Relaxed structures: Rb2K2CdP2

In Rb2K2CdP2, every P atom was replaced by Sb or Bi. Each began in the structure of Rb2K2CdP2, and the atoms and the lattice relaxed within its symmetry.

Rb2K2CdSb2 (R-3m), relaxed in PBEsol (VASP):
{"group": "R-3m", "cell": {"a": 6.149, "c": 29.32}, "sites": [["Cd", "3a", 0, 0, 0], ["K", "6c", 0, 0, 0.2087], ["Rb", "6c", 0, 0, 0.3867], ["Sb", "6c", 0, 0, 0.0905]]}
